Relaxed point defects in TiCu4Te4 (I-42m)

Each is one defect in a periodic cell, named by the atoms that it adds and removes. Nearby atoms may have rearranged, and its site needn't be the most stable one. Unless it was free, the lattice is the bulk crystal's, which may come from another functional.

One interstitial H atom (Cu24HTe24Ti6, charge +1), loosely relaxed in r2SCAN:
55
Lattice="2.9782 -8.9345 -6.0307 2.9782 8.9345 -6.0307 8.9345 -2.9782 6.0307" pbc="T T T"
Cu 5.988 -0.018 -9.161
Te 4.503 4.525 -7.552
Te 7.402 -4.504 -7.548
Te 4.509 -1.445 -7.547
Te 10.46 -1.434 -7.548
Te 7.389 1.458 -7.536
Cu 5.942 -3 -6.038
Ti 8.919 -2.96 -6.03
Cu 11.893 -2.964 -6.015
Cu 8.922 0 -6.03
Cu 5.944 2.989 -6.03
Te 4.463 -4.551 -4.56
Te 7.4 -7.387 -4.509
Te 10.452 -4.499 -4.514
Te 7.373 -1.446 -4.518
Te 4.499 1.464 -4.515
Te 10.441 1.463 -4.515
Te 7.38 4.534 -4.515
Te 4.489 7.423 -4.535
Te 13.323 -1.493 -4.402
Cu 8.92 -8.931 -3.179
Cu 2.967 -2.988 -3.186
Cu 8.92 -2.961 -3.174
Cu 2.989 3.033 -3.194
Cu 8.918 3.008 -3.172
Cu 5.945 -5.959 -2.859
Cu 11.915 -5.955 -2.858
Cu 5.958 -0.001 -2.851
Cu 5.95 5.965 -2.854
Cu 11.87 0.031 -2.843
Te 1.678 1.475 -1.559
Te 10.344 -7.454 -1.534
Te 7.475 -4.415 -1.531
Te 4.415 -1.534 -1.524
Te 10.363 -1.528 -1.509
Te 7.49 1.543 -1.525
Te 10.378 4.457 -1.51
H 11.315 -10.168 -0.866
Ti 11.883 -11.852 -0.016
Cu 11.867 -9.005 -0.047
Ti 5.94 -5.932 -0.005
Cu 8.907 -5.947 0.006
Ti 11.89 -5.938 -0.02
Cu 5.95 -2.979 0.003
Cu 11.908 -2.975 0.002
Cu 3.014 -0.034 0.035
Ti 5.955 0.021 -0.01
Cu 8.924 0.005 0.001
Ti 11.9 0.016 -0.007
Cu 5.959 2.982 -0.001
Cu 11.908 2.993 -0.004
Te 10.372 -4.426 1.509
Te 7.481 -1.521 1.511
Te 10.366 1.554 1.504
Cu 8.955 -2.963 3.167

One interstitial H atom (Cu24HTe24Ti6, charge -1), loosely relaxed in r2SCAN:
55
Lattice="2.9782 -8.9345 -6.0307 2.9782 8.9345 -6.0307 8.9345 -2.9782 6.0307" pbc="T T T"
Cu 5.956 0.008 -9.203
Te 10.485 -1.448 -7.56
Te 4.52 4.509 -7.552
Te 7.411 -4.51 -7.543
Te 4.519 -1.444 -7.546
Te 7.398 1.449 -7.535
Ti 2.988 -8.929 -6.03
Cu 2.993 -5.959 -6.036
Ti 2.98 -2.974 -6.027
Cu 5.963 -2.98 -6.032
Ti 8.939 -2.964 -6.033
Cu 11.915 -2.977 -6.03
Cu 2.98 0.002 -6.03
Cu 8.947 -0.003 -6.036
Ti 2.978 2.984 -6.031
Cu 5.954 2.978 -6.025
Cu 2.987 5.951 -6.027
Te 7.313 -7.373 -4.496
Te 4.511 -4.499 -4.518
Te 10.464 -4.499 -4.514
Te 7.402 -1.439 -4.518
Te 13.364 -1.44 -4.516
Te 4.506 1.452 -4.511
Te 10.477 1.457 -4.525
Te 7.409 4.525 -4.533
Te 4.514 7.41 -4.515
Cu 8.968 -8.881 -3.205
Cu 8.929 -2.965 -3.174
Cu 3.037 -2.922 -3.157
Cu 2.973 2.985 -3.169
Cu 8.956 3.013 -3.195
Cu 11.919 -5.956 -2.85
Cu 5.967 5.947 -2.854
Cu 5.952 -5.947 -2.836
Cu 5.956 -0.002 -2.801
Cu 11.915 -0.004 -2.847
Te 7.523 1.561 -1.612
Te 10.388 -7.485 -1.507
Te 7.49 -4.413 -1.51
Te 4.424 -1.532 -1.51
Te 10.373 -1.528 -1.508
Te 1.552 1.52 -1.506
Te 10.39 4.424 -1.5
Ti 5.96 -5.94 -0.006
Cu 8.939 -5.95 -0.004
Cu 5.964 -2.932 -0.003
Cu 3.02 -0.009 0.007
Cu 8.92 0.008 0.004
Cu 5.967 2.965 0
Ti 6.09 0.132 0.117
H 7.065 1.117 1.135
Te 10.392 -4.428 1.517
Te 7.513 -1.618 1.54
Te 10.381 1.534 1.518
Cu 8.953 -2.994 3.19

One interstitial H atom (Cu24HTe24Ti6, atomic moments summing to 0.8 μB), loosely relaxed in r2SCAN:
55
Lattice="2.9782 -8.9345 -6.0307 2.9782 8.9345 -6.0307 8.9345 -2.9782 6.0307" pbc="T T T"
Cu 5.979 -0.03 -9.175
Te 7.421 -4.49 -7.55
Te 4.519 -1.457 -7.532
Te 10.478 -1.427 -7.529
Te 7.395 1.457 -7.533
Te 4.505 4.543 -7.538
Cu 8.935 -5.955 -6.029
Cu 5.943 -3.013 -6.021
Ti 8.935 -2.961 -6.028
Cu 11.906 -2.959 -5.986
Cu 2.978 0 -6.031
Cu 8.924 0.004 -6.025
Cu 5.952 2.993 -6.032
Cu 2.981 6.021 -6.037
Te 4.45 -4.584 -4.576
Te 7.402 -7.4 -4.516
Te 10.453 -4.504 -4.508
Te 7.379 -1.448 -4.518
Te 4.513 1.462 -4.527
Te 10.443 1.467 -4.51
Te 7.387 4.537 -4.519
Te 4.51 7.435 -4.53
Te 13.305 -1.49 -4.341
Cu 8.923 -8.932 -3.18
Cu 2.977 -3.003 -3.197
Cu 8.922 -2.961 -3.172
Cu 3.005 3.041 -3.202
Cu 8.922 3.018 -3.172
Cu 5.948 -5.962 -2.86
Cu 11.92 -5.949 -2.855
Cu 5.95 6.01 -2.856
Cu 5.96 0.001 -2.848
Cu 11.877 0.048 -2.822
Te 1.711 1.492 -1.581
Te 10.333 -7.441 -1.546
Te 7.48 -4.423 -1.53
Te 4.43 -1.548 -1.53
Te 10.366 -1.523 -1.5
Te 7.493 1.543 -1.52
Te 10.369 4.464 -1.518
H 11.12 -10.342 -0.849
Cu 11.797 -9.038 -0.114
Ti 11.859 -11.768 -0.049
Ti 11.893 -5.962 -0.016
Ti 5.944 -5.937 0.001
Cu 8.911 -5.944 0.011
Cu 5.958 -2.977 -0.005
Cu 3.009 -0.031 0.008
Ti 5.959 0.009 -0.011
Cu 8.929 0.012 0.006
Ti 11.909 0.027 -0.004
Te 10.38 -4.427 1.513
Te 7.486 -1.52 1.511
Te 10.381 1.571 1.499
Cu 8.971 -2.953 3.171
